Relaxed surfaces of Ti2NbSi (P42/n)

Miller indices refer to the conventional cell with roughly a = 10.1 Å, c = 5.0 Å. A slab's termination, or an adsorbate's site, needn't be the most stable one. Unless it was free, the lattice is the bulk crystal's, which may come from another functional.

A (110) slab (16 Nb, 16 Si and 32 Ti atoms), relaxed in PBEsol:
64
Lattice="5.0209 0 0 0 14.3152 0 0 0 27.6506" pbc="T T F"
Nb 3.874 3.835 7.722
Nb 1.147 10.992 7.722
Ti 2.745 1.287 7.776
Si 0.237 1.71 7.785
Ti 2.276 8.444 7.776
Si 4.784 8.868 7.785
Ti 0.078 6.313 8.028
Ti 4.943 13.47 8.028
Si 2.601 5.964 8.295
Si 2.42 13.122 8.295
Ti 1.419 3.706 8.94
Ti 3.602 10.864 8.94
Nb 1.35 0.733 10.023
Nb 3.671 7.891 10.023
Ti 4.001 2.286 10.137
Ti 1.02 9.444 10.137
Ti 3.909 4.926 10.361
Ti 1.112 12.084 10.361
Nb 1.305 6.434 10.468
Nb 3.716 13.592 10.468
Ti 1.438 3.444 11.613
Ti 3.583 10.602 11.613
Si 2.737 1.208 12.106
Si 2.284 8.365 12.106
Ti 0.197 0.861 12.627
Si 0.174 5.451 12.622
Ti 4.824 8.019 12.627
Si 4.847 12.608 12.622
Ti 2.654 5.984 12.964
Ti 2.367 13.141 12.964
Nb 3.819 3.372 13.105
Nb 1.202 10.53 13.105
Nb 1.202 3.786 14.545
Nb 3.819 10.943 14.545
Ti 2.367 1.174 14.687
Ti 2.654 8.331 14.687
Si 4.847 1.707 15.029
Ti 4.824 6.296 15.024
Si 0.174 8.864 15.029
Ti 0.197 13.454 15.024
Si 2.284 5.95 15.544
Si 2.737 13.108 15.544
Ti 3.583 3.713 16.037
Ti 1.438 10.871 16.037
Nb 3.716 0.723 17.182
Nb 1.305 7.881 17.182
Ti 1.112 2.231 17.29
Ti 3.909 9.389 17.29
Ti 1.02 4.871 17.514
Ti 4.001 12.029 17.514
Nb 3.671 6.424 17.628
Nb 1.35 13.582 17.628
Ti 3.602 3.452 18.711
Ti 1.419 10.609 18.711
Si 2.42 1.193 19.355
Si 2.601 8.351 19.355
Ti 4.943 0.845 19.622
Ti 0.078 8.002 19.622
Nb 1.147 3.323 19.929
Si 4.784 5.447 19.866
Ti 2.276 5.871 19.875
Nb 3.874 10.481 19.929
Si 0.237 12.605 19.866
Ti 2.745 13.028 19.875

A (100) slab (16 Nb, 16 Si and 32 Ti atoms), relaxed in PBEsol:
64
Lattice="5.0209 0 0 0 10.1224 0 0 0 34.5904" pbc="T T F"
Si 2.278 5.435 7.468
Ti 4.824 5.877 7.635
Ti 3.4 1.571 8.281
Ti 1.083 3.322 8.35
Ti 2.672 7.744 8.637
Nb 1.227 0.304 9.119
Si 0.179 7.974 9.057
Nb 3.65 4.319 9.363
Nb 1.315 5.747 10.087
Si 4.852 2.127 10.24
Nb 3.802 9.741 10.335
Ti 2.371 2.336 10.823
Ti 3.921 6.763 11.124
Ti 1.478 8.583 11.3
Si 2.721 4.618 11.909
Ti 0.188 3.98 12
Ti 0.188 1.06 12.499
Si 2.725 0.443 12.594
Ti 1.479 6.592 13.089
Ti 3.977 8.416 13.242
Ti 2.344 2.735 13.698
Nb 3.836 5.44 14.118
Si 4.824 2.892 14.3
Nb 1.325 9.453 14.397
Nb 3.73 0.643 15.137
Si 0.217 7.238 15.234
Nb 1.219 4.69 15.411
Ti 2.698 7.378 15.847
Ti 1.066 1.684 16.267
Ti 3.571 3.547 16.446
Si 2.318 9.661 16.941
Ti 4.858 9.043 17.082
Ti 4.858 6.14 17.508
Si 2.318 5.523 17.649
Ti 3.571 1.514 18.145
Ti 1.066 3.377 18.324
Ti 2.698 7.805 18.743
Nb 1.219 0.371 19.179
Si 0.217 7.946 19.357
Nb 3.73 4.418 19.454
Nb 1.325 5.731 20.193
Si 4.824 2.169 20.291
Nb 3.836 9.744 20.472
Ti 2.344 2.326 20.892
Ti 3.977 6.768 21.348
Ti 1.479 8.591 21.502
Si 2.725 4.618 21.997
Ti 0.188 4.002 22.092
Ti 0.188 1.081 22.591
Si 2.721 0.443 22.682
Ti 1.478 6.601 23.291
Ti 3.921 8.42 23.466
Ti 2.371 2.725 23.767
Nb 3.802 5.443 24.255
Si 4.852 2.934 24.35
Nb 1.315 9.436 24.503
Nb 3.65 0.743 25.228
Nb 1.227 4.758 25.472
Si 0.179 7.209 25.534
Ti 2.672 7.44 25.953
Ti 1.083 1.739 26.241
Ti 3.4 3.49 26.309
Ti 4.824 9.307 26.955
Si 2.278 9.748 27.123

A (210) slab (24 Nb, 24 Si and 48 Ti atoms), relaxed in PBEsol:
96
Lattice="5.0209 0 0 0 22.6343 0 0 0 27.5918" pbc="T T F"
Si 4.959 18.104 7.431
Ti 3.892 2.498 7.925
Nb 1.479 16.023 7.92
Ti 2.473 18.648 7.941
Si 2.617 21.16 7.945
Si 2.329 10.682 8.125
Ti 4.863 11.185 8.068
Nb 1.293 3.856 8.293
Nb 3.705 5.265 8.343
Ti 3.653 8.485 8.259
Ti 1.469 0.818 8.396
Ti 2.73 13.225 8.392
Si 0.232 13.709 8.448
Ti 0.115 20.547 8.363
Nb 3.897 15.914 8.735
Ti 0.964 6.596 8.976
Nb 3.853 0.112 9.659
Ti 1.076 9.072 9.865
Si 0.225 2.212 10.045
Ti 0.098 18.076 10.004
Nb 3.681 10.479 10.344
Si 2.598 17.531 10.281
Nb 1.285 12.053 10.367
Ti 1.395 15.172 10.367
Ti 2.335 20.097 10.378
Ti 2.698 2.561 10.477
Si 2.319 5.059 10.463
Ti 3.558 7.359 10.538
Ti 4.847 4.589 10.825
Ti 4.011 13.464 10.939
Si 4.806 20.507 10.881
Nb 1.207 22.61 11.177
Ti 3.914 15.96 11.935
Nb 1.19 6.808 12.023
Si 4.815 8.924 12.155
Ti 4.813 2.178 12.534
Si 2.716 11.86 12.487
Nb 1.293 17.394 12.491
Ti 2.337 9.325 12.633
Nb 3.673 18.882 12.594
Ti 3.555 22.04 12.571
Ti 1.437 14.162 12.672
Si 2.276 1.679 12.883
Ti 2.663 4.208 12.886
Ti 0.18 11.379 12.907
Ti 1.002 20.317 13.209
Si 0.177 4.611 13.363
Nb 3.813 6.742 13.497
Nb 3.813 13.629 14.094
Si 0.177 15.759 14.229
Ti 1.002 0.054 14.383
Ti 0.18 8.992 14.684
Ti 2.663 16.163 14.706
Si 2.276 18.692 14.709
Ti 1.437 6.209 14.92
Nb 3.673 1.489 14.998
Ti 2.337 11.046 14.959
Ti 3.555 20.965 15.021
Nb 1.293 2.977 15.101
Si 2.716 8.51 15.105
Ti 4.813 18.192 15.057
Si 4.815 11.447 15.437
Nb 1.19 13.563 15.569
Ti 3.914 4.411 15.657
Nb 1.207 20.395 16.414
Ti 4.011 6.907 16.653
Si 4.806 22.498 16.711
Ti 4.847 15.782 16.767
Ti 3.558 13.012 17.054
Si 2.319 15.312 17.129
Ti 2.698 17.81 17.114
Ti 2.335 0.274 17.214
Ti 1.395 5.198 17.225
Nb 1.285 8.317 17.225
Nb 3.681 9.892 17.248
Si 2.598 2.84 17.311
Si 0.225 18.159 17.547
Ti 0.098 2.295 17.587
Ti 1.076 11.298 17.727
Nb 3.853 20.259 17.933
Ti 0.964 13.775 18.616
Nb 3.897 4.457 18.857
Si 0.232 6.662 19.144
Ti 2.73 7.146 19.2
Nb 3.705 15.106 19.249
Ti 1.469 19.553 19.196
Ti 0.115 22.458 19.228
Ti 3.653 11.886 19.333
Nb 1.293 16.515 19.299
Ti 4.863 9.186 19.524
Si 2.329 9.689 19.467
Si 2.617 21.845 19.647
Ti 2.473 1.723 19.65
Nb 1.479 4.348 19.672
Ti 3.892 17.873 19.667
Si 4.959 2.267 20.161

A (001) slab (24 Nb, 24 Si and 48 Ti atoms), relaxed in PBEsol:
96
Lattice="10.1224 0 0 0 10.1224 0 0 0 30.1939" pbc="T T F"
Si 7.183 5.404 7.685
Ti 8.847 7.372 7.667
Ti 6.337 7.812 7.667
Si 8 9.78 7.685
Nb 4.717 5.835 8.706
Nb 0.344 9.349 8.706
Nb 5.723 0.239 8.873
Nb 9.46 4.822 8.873
Ti 1.71 6.649 8.905
Ti 3.352 8.534 8.905
Ti 8.567 1.607 9.236
Ti 6.617 3.454 9.236
Ti 2.231 0.975 9.908
Ti 2.83 4.086 9.908
Si 9.63 7.292 9.987
Si 5.553 7.892 9.987
Si 4.529 2.148 10.17
Si 0.532 2.913 10.17
Ti 7.391 6.121 10.208
Ti 7.793 9.062 10.208
Nb 0.687 5.44 11.244
Ti 3.553 6.729 11.153
Ti 1.508 8.455 11.153
Nb 4.374 9.744 11.244
Nb 9.77 0.643 11.338
Nb 5.413 4.418 11.338
Ti 6.718 1.487 11.463
Ti 8.466 3.574 11.463
Si 2.172 0.475 12.391
Si 2.889 4.586 12.391
Ti 9.015 7.369 12.481
Ti 6.169 7.815 12.481
Ti 3.985 2.301 12.725
Ti 1.076 2.76 12.725
Si 7.228 5.511 12.784
Si 7.956 9.673 12.784
Ti 1.694 6.556 13.695
Ti 3.367 8.628 13.695
Nb 4.696 5.701 13.803
Nb 0.365 9.482 13.803
Nb 5.712 0.369 13.882
Nb 9.472 4.692 13.882
Ti 8.598 1.691 14.038
Ti 6.586 3.37 14.038
Ti 2.32 1.086 14.924
Ti 2.741 3.975 14.924
Si 9.665 7.241 14.92
Si 5.519 7.942 14.92
Si 4.603 2.18 15.274
Si 0.458 2.881 15.274
Ti 7.382 6.147 15.27
Ti 7.802 9.037 15.27
Ti 3.536 6.753 16.156
Ti 1.525 8.431 16.156
Nb 0.651 5.43 16.312
Nb 4.41 9.754 16.312
Nb 9.757 0.64 16.391
Nb 5.427 4.421 16.391
Ti 6.756 1.495 16.499
Ti 8.428 3.567 16.499
Si 2.167 0.45 17.41
Si 2.895 4.612 17.41
Ti 9.046 7.362 17.469
Ti 6.138 7.821 17.469
Ti 3.954 2.307 17.713
Ti 1.107 2.754 17.713
Si 7.233 5.536 17.803
Si 7.95 9.647 17.803
Ti 1.657 6.548 18.731
Ti 3.405 8.636 18.731
Nb 5.748 0.378 18.949
Nb 9.435 4.683 18.949
Nb 4.709 5.704 18.855
Nb 0.352 9.48 18.855
Ti 8.614 1.667 19.041
Ti 6.569 3.394 19.041
Ti 2.33 1.06 19.986
Ti 2.732 4.001 19.986
Si 9.59 7.21 20.023
Si 5.593 7.974 20.023
Si 4.569 2.23 20.207
Si 0.492 2.831 20.207
Ti 7.292 6.036 20.286
Ti 7.891 9.147 20.286
Ti 3.505 6.668 20.958
Ti 1.556 8.515 20.958
Ti 6.771 1.588 21.289
Ti 8.413 3.473 21.289
Nb 0.662 5.3 21.321
Nb 4.399 9.883 21.321
Nb 9.778 0.773 21.488
Nb 5.406 4.288 21.488
Si 2.122 0.342 22.509
Ti 3.785 2.311 22.527
Ti 1.276 2.75 22.527
Si 2.939 4.719 22.509

A (101) slab (24 Nb, 24 Si and 48 Ti atoms), relaxed in PBEsol:
96
Lattice="10.1224 0 0 0 11.2992 0 0 0 27.8809" pbc="T T F"
Si 2.873 1.991 7.441
Ti 8.239 9.831 7.705
Ti 7.755 6.882 7.834
Ti 3.104 4.467 8.05
Ti 1.168 0.229 8.214
Nb 0.509 2.922 8.228
Si 5.377 5.906 8.162
Nb 5.726 8.638 8.263
Ti 3.938 11.171 8.405
Nb 5.38 2.159 8.531
Si 9.701 5.308 8.532
Nb 0.179 7.851 8.63
Ti 7.301 4.215 8.861
Ti 8.413 1.425 9.026
Si 2.19 9.442 9.227
Ti 3.416 7.094 9.361
Si 7.851 8.497 9.688
Ti 6.757 10.929 9.836
Ti 2.68 2.462 10.024
Nb 9.738 10.135 10.108
Ti 1.61 5.362 10.194
Si 0.462 1.295 10.331
Nb 4.653 4.436 10.283
Ti 6.088 6.883 10.545
Si 4.588 0.791 10.591
Nb 4.497 9.257 10.629
Nb 9.423 3.517 10.663
Ti 9.04 6.561 10.759
Ti 6.58 2.328 11.137
Si 7.225 4.777 11.322
Ti 2.326 11.116 11.257
Ti 1.466 8.116 11.377
Ti 8.611 0.821 11.963
Si 2.898 4.116 12.113
Ti 7.814 9.1 12.138
Ti 3.535 6.602 12.236
Ti 1.074 2.332 12.61
Nb 5.737 10.994 12.599
Nb 0.644 5.349 12.716
Ti 3.971 1.923 12.829
Si 5.512 8.25 12.773
Nb 5.435 4.392 13.088
Si 9.667 7.606 13.116
Nb 0.351 10.105 13.098
Ti 8.438 3.573 13.338
Ti 7.363 6.47 13.282
Ti 3.376 9.401 13.6
Si 2.171 0.394 13.852
Si 7.952 10.762 14.028
Ti 6.746 1.755 14.281
Ti 1.684 7.583 14.543
Ti 2.759 4.685 14.599
Nb 9.772 1.05 14.783
Si 0.455 3.549 14.765
Nb 4.688 6.763 14.793
Si 4.61 2.905 15.108
Ti 6.151 9.233 15.052
Nb 9.478 5.807 15.165
Nb 4.385 0.161 15.282
Ti 9.049 8.824 15.271
Ti 6.587 4.553 15.645
Ti 2.309 2.055 15.743
Si 7.224 7.039 15.768
Ti 1.512 10.334 15.918
Ti 8.656 3.04 16.504
Ti 7.796 0.039 16.624
Si 2.897 6.379 16.559
Ti 3.543 8.828 16.744
Ti 1.082 4.595 17.122
Nb 0.699 7.638 17.218
Nb 5.625 1.899 17.252
Ti 4.034 4.272 17.336
Si 5.535 10.365 17.29
Si 9.661 9.861 17.55
Nb 5.469 6.72 17.598
Ti 8.512 5.794 17.687
Nb 0.384 1.02 17.773
Ti 7.442 8.694 17.857
Ti 3.365 0.227 18.045
Si 2.271 2.659 18.193
Ti 6.707 4.062 18.519
Si 7.932 1.713 18.654
Ti 1.71 9.73 18.855
Ti 2.822 6.94 19.02
Nb 9.944 3.304 19.251
Si 0.422 5.848 19.348
Nb 4.742 8.996 19.35
Ti 6.185 11.283 19.476
Nb 4.396 2.517 19.618
Si 4.745 5.249 19.719
Nb 9.614 8.234 19.653
Ti 8.954 10.926 19.667
Ti 7.019 6.689 19.831
Ti 2.367 4.273 20.047
Ti 1.884 1.325 20.176
Si 7.249 9.164 20.44

A (120) slab (24 Nb, 24 Si and 48 Ti atoms), relaxed in PBEsol:
96
Lattice="5.0209 0 0 0 22.6343 0 0 0 30.1085" pbc="T T F"
Ti 2.413 12.216 7.739
Si 4.875 12.031 8.031
Nb 3.626 9.813 8.075
Si 2.249 7.774 8.77
Ti 4.761 7.337 8.899
Ti 1.627 15.711 8.939
Nb 3.848 14.239 9.096
Ti 1.065 10.029 9.291
Ti 3.976 17.178 9.745
Ti 2.566 5.389 9.764
Si 2.768 19.423 9.785
Nb 1.227 13.047 9.966
Si 0.07 5.096 10.113
Ti 0.208 19.873 10.114
Nb 1.345 2.877 10.24
Ti 3.595 11.585 10.311
Si 2.719 0.834 10.904
Ti 3.513 8.989 10.853
Ti 0.203 0.329 11.034
Si 0.201 15.31 10.959
Nb 1.383 17.658 11.093
Nb 1.147 7.472 11.205
Ti 3.894 3.108 11.393
Ti 2.683 15.189 11.538
Ti 2.393 21.026 11.749
Ti 1.049 10.54 11.93
Nb 3.806 6.211 12.054
Si 2.314 12.743 12.334
Nb 3.721 18.518 12.329
Ti 1.388 4.728 12.398
Si 4.87 20.866 12.427
Ti 4.858 13.343 12.513
Ti 1.464 2.13 12.954
Si 4.777 8.542 13.054
Nb 3.838 0.587 13.343
Nb 3.698 10.904 13.383
Ti 4.862 16.137 13.362
Si 2.325 16.74 13.522
Ti 2.298 8.39 13.664
Ti 1.11 18.977 13.736
Ti 3.925 3.697 14.03
Nb 1.243 21.996 14.219
Ti 2.696 14.291 14.347
Si 2.669 5.925 14.394
Ti 0.129 6.534 14.584
Nb 1.286 11.763 14.651
Ti 3.614 20.508 14.661
Si 0.214 14.145 14.952
Si 0.214 1.699 15.156
Ti 3.614 17.97 15.447
Nb 1.286 4.081 15.457
Ti 0.129 9.31 15.524
Si 2.669 9.919 15.714
Ti 2.696 1.553 15.762
Nb 1.243 16.482 15.89
Ti 3.925 12.147 16.078
Ti 2.298 7.454 16.444
Ti 1.11 19.501 16.372
Si 2.325 21.739 16.587
Nb 3.698 4.94 16.725
Ti 4.862 22.341 16.746
Nb 3.838 15.257 16.766
Si 4.777 7.302 17.055
Ti 1.464 13.714 17.154
Ti 4.858 2.501 17.595
Ti 1.388 11.116 17.711
Si 4.87 17.612 17.681
Si 2.314 3.101 17.774
Nb 3.721 19.96 17.779
Nb 3.806 9.633 18.055
Ti 1.049 5.304 18.179
Ti 2.393 17.452 18.359
Ti 2.683 0.655 18.571
Ti 3.894 12.736 18.716
Nb 1.147 8.372 18.904
Nb 1.383 20.82 19.016
Si 0.201 0.534 19.149
Ti 0.203 15.515 19.075
Si 2.719 15.01 19.204
Ti 3.513 6.855 19.255
Ti 3.595 4.259 19.798
Nb 1.345 12.967 19.869
Si 0.07 10.748 19.995
Ti 0.208 18.605 19.995
Nb 1.227 2.797 20.143
Ti 2.566 10.455 20.344
Si 2.768 19.055 20.323
Ti 3.976 21.3 20.364
Ti 1.065 5.815 20.817
Nb 3.848 1.605 21.013
Ti 1.627 0.133 21.17
Ti 4.761 8.507 21.209
Si 2.249 8.07 21.339
Nb 3.626 6.031 22.033
Si 4.875 3.813 22.078
Ti 2.413 3.628 22.369

A (310) slab (32 Nb, 32 Si and 64 Ti atoms), relaxed in PBEsol:
128
Lattice="5.0209 0 0 0 32.0097 0 0 0 27.8786" pbc="T T F"
Nb 1.312 2.847 7.7
Nb 3.82 3.747 8.023
Ti 3.674 7.096 8.22
Ti 1.388 23.308 8.28
Si 2.338 9.246 8.376
Ti 4.868 9.747 8.375
Ti 0.174 25.872 8.434
Si 2.703 25.439 8.451
Ti 1.15 5.223 8.695
Si 4.963 16.613 8.692
Si 0.046 0.755 8.796
Ti 4.017 21.259 8.764
Nb 1.495 14.519 8.901
Ti 2.738 11.719 8.987
Nb 3.579 30.583 9.006
Si 0.237 12.181 9.106
Ti 2.289 27.865 9.112
Ti 2.482 17.061 9.282
Si 4.788 28.264 9.251
Ti 2.549 1.108 9.441
Nb 3.902 14.305 9.721
Si 2.502 19.503 9.685
Ti 1.098 7.454 9.922
Ti 3.918 23.552 9.87
Nb 1.142 30.348 9.893
Ti 0.001 18.881 9.992
Si 2.354 3.461 10.05
Ti 4.898 2.907 10.286
Ti 3.63 5.681 10.309
Ti 1.47 21.805 10.284
Nb 3.684 8.772 10.56
Nb 1.335 24.876 10.61
Nb 1.284 10.306 10.788
Nb 3.735 26.389 10.9
Ti 1.396 13.37 11.213
Ti 0.101 16.272 11.254
Ti 4.919 0.259 11.39
Ti 3.642 29.422 11.37
Ti 4.012 11.63 11.548
Si 2.602 15.705 11.468
Nb 3.814 20.942 11.539
Ti 1.002 27.698 11.691
Si 2.41 31.722 11.667
Nb 1.215 4.942 11.786
Ti 2.348 18.212 11.953
Si 0.171 23.033 12.112
Ti 2.64 2.172 12.229
Si 4.811 6.998 12.161
Si 4.825 18.543 12.515
Ti 2.658 23.352 12.646
Ti 2.339 7.333 12.687
Si 0.153 2.492 12.756
Si 2.704 9.859 12.877
Ti 3.903 13.934 12.868
Nb 1.197 20.638 13.016
Si 2.295 25.883 12.965
Ti 1.107 29.95 13.096
Nb 3.811 4.618 13.169
Ti 0.17 9.32 13.219
Ti 4.831 25.328 13.281
Ti 1.41 12.108 13.362
Nb 1.303 15.324 13.647
Ti 3.591 28.1 13.552
Nb 3.716 31.326 13.848
Nb 3.716 16.689 14.031
Nb 1.303 0.681 14.232
Ti 3.591 19.914 14.326
Ti 1.41 3.896 14.517
Ti 4.831 22.687 14.598
Ti 0.17 6.685 14.66
Nb 3.811 11.387 14.709
Ti 1.107 18.064 14.782
Si 2.295 22.131 14.914
Nb 1.197 27.377 14.862
Ti 3.903 2.07 15.01
Si 2.704 6.146 15.001
Si 0.153 13.512 15.122
Ti 2.339 8.672 15.191
Ti 2.658 24.662 15.232
Si 4.825 29.471 15.364
Ti 2.64 13.833 15.65
Si 4.811 9.007 15.718
Si 0.171 24.982 15.767
Ti 2.348 29.802 15.926
Nb 1.215 11.063 16.093
Si 2.41 16.292 16.212
Ti 1.002 20.317 16.188
Ti 4.012 4.375 16.331
Nb 3.814 27.073 16.34
Si 2.602 0.3 16.41
Ti 4.919 15.746 16.489
Ti 3.642 18.592 16.508
Ti 0.101 31.742 16.625
Ti 1.396 2.635 16.666
Nb 3.735 21.626 16.979
Nb 1.284 5.699 17.091
Nb 3.684 7.232 17.318
Nb 1.335 23.139 17.268
Ti 3.63 10.324 17.57
Ti 4.898 13.097 17.592
Ti 1.47 26.21 17.595
Si 2.354 12.544 17.828
Ti 0.001 29.134 17.887
Ti 1.098 8.551 17.957
Nb 1.142 17.667 17.986
Ti 3.918 24.462 18.008
Nb 3.902 1.7 18.158
Si 2.502 28.511 18.193
Ti 2.549 14.897 18.438
Si 4.788 19.75 18.628
Ti 2.482 30.954 18.596
Si 0.237 3.824 18.773
Ti 2.289 20.149 18.767
Ti 2.738 4.286 18.892
Nb 3.579 17.432 18.872
Nb 1.495 1.486 18.977
Si 0.046 15.249 19.083
Ti 4.017 26.756 19.114
Ti 1.15 10.782 19.183
Si 4.963 31.402 19.187
Ti 0.174 22.143 19.445
Si 2.703 22.576 19.428
Ti 4.868 6.257 19.504
Si 2.338 6.759 19.503
Ti 1.388 24.706 19.599
Ti 3.674 8.909 19.658
Nb 3.82 12.258 19.856
Nb 1.312 13.157 20.179

A (130) slab (32 Nb, 32 Si and 64 Ti atoms), relaxed in PBEsol:
128
Lattice="5.0209 0 0 0 32.0097 0 0 0 27.9061" pbc="T T F"
Ti 2.43 12.772 7.654
Ti 2.591 28.777 7.654
Si 4.891 12.624 7.968
Si 0.13 28.629 7.968
Nb 3.644 10.424 8.338
Nb 1.377 26.428 8.338
Ti 3.348 0.43 8.355
Ti 1.673 16.435 8.355
Si 2.223 4.268 8.719
Nb 3.876 14.987 8.709
Si 2.798 20.273 8.719
Nb 1.145 30.992 8.709
Ti 1.019 2.026 8.965
Ti 4.782 4.757 8.99
Ti 4.002 18.031 8.965
Ti 0.239 20.762 8.99
Si 2.259 8.476 9.281
Si 2.762 24.48 9.281
Ti 4.777 7.974 9.489
Ti 1.102 10.803 9.483
Ti 0.244 23.979 9.489
Ti 3.919 26.808 9.483
Nb 1.242 13.932 9.726
Nb 3.779 29.937 9.726
Nb 3.608 2.675 10.23
Nb 1.413 18.68 10.23
Ti 3.602 12.51 10.276
Ti 1.419 28.515 10.276
Si 4.793 0.321 10.399
Ti 2.593 6.144 10.438
Si 0.228 16.325 10.399
Ti 2.428 22.149 10.438
Ti 2.311 0.287 10.998
Ti 2.71 16.292 10.998
Si 0.118 6.071 11.142
Si 4.902 22.076 11.142
Ti 3.523 10.005 11.157
Ti 1.498 26.01 11.157
Nb 1.271 3.724 11.347
Nb 3.75 19.729 11.347
Nb 1.16 8.527 11.744
Nb 3.861 24.532 11.744
Ti 1.068 11.713 12.017
Ti 3.953 27.718 12.017
Si 2.335 13.963 12.104
Si 2.686 29.968 12.104
Ti 4.878 14.588 12.207
Ti 0.143 30.593 12.207
Ti 0.13 1.485 12.662
Ti 3.878 4.359 12.677
Ti 4.891 17.49 12.662
Ti 1.143 20.364 12.677
Si 2.666 2.105 12.755
Nb 3.75 7.435 12.77
Si 2.355 18.11 12.755
Nb 1.271 23.439 12.77
Ti 1.377 6.01 13.404
Si 4.782 9.872 13.395
Nb 3.72 12.277 13.383
Ti 3.644 22.015 13.404
Si 0.239 25.877 13.395
Nb 1.301 28.282 13.383
Ti 2.72 15.781 13.887
Ti 2.301 31.785 13.887
Ti 2.301 9.827 14.019
Ti 2.72 25.832 14.019
Ti 1.377 3.593 14.502
Nb 1.301 13.33 14.523
Si 0.239 15.735 14.511
Ti 3.644 19.597 14.502
Nb 3.72 29.335 14.523
Si 4.782 31.74 14.511
Nb 3.75 2.168 15.136
Nb 1.271 18.173 15.136
Ti 3.878 5.244 15.229
Si 2.666 7.497 15.151
Ti 0.13 8.118 15.244
Ti 1.143 21.249 15.229
Si 2.355 23.502 15.151
Ti 4.891 24.123 15.244
Ti 0.143 11.02 15.699
Ti 4.878 27.025 15.699
Si 2.686 11.645 15.802
Si 2.335 27.649 15.802
Ti 3.953 13.895 15.889
Ti 1.068 29.9 15.889
Nb 1.16 1.076 16.162
Nb 3.861 17.08 16.162
Nb 1.271 5.879 16.559
Nb 3.75 21.884 16.559
Ti 1.498 15.603 16.749
Ti 3.523 31.608 16.749
Si 0.118 3.531 16.764
Si 4.902 19.536 16.764
Ti 2.311 9.316 16.908
Ti 2.71 25.321 16.908
Ti 2.593 3.459 17.468
Si 4.793 9.282 17.507
Ti 2.428 19.464 17.468
Si 0.228 25.287 17.507
Ti 1.419 13.098 17.63
Ti 3.602 29.103 17.63
Nb 3.608 6.928 17.676
Nb 1.413 22.933 17.676
Nb 3.779 11.676 18.18
Nb 1.242 27.681 18.18
Ti 4.777 1.629 18.417
Ti 3.919 14.805 18.423
Ti 0.244 17.634 18.417
Ti 1.102 30.81 18.423
Si 2.259 1.127 18.625
Si 2.762 17.132 18.625
Ti 4.782 4.846 18.916
Ti 1.019 7.577 18.941
Ti 0.239 20.851 18.916
Ti 4.002 23.582 18.941
Si 2.223 5.335 19.187
Nb 1.145 10.62 19.197
Si 2.798 21.339 19.187
Nb 3.876 26.625 19.197
Ti 3.348 9.173 19.551
Nb 1.377 15.184 19.568
Ti 1.673 25.178 19.551
Nb 3.644 31.189 19.568
Si 0.13 12.984 19.938
Si 4.891 28.989 19.938
Ti 2.591 12.836 20.252
Ti 2.43 28.841 20.252
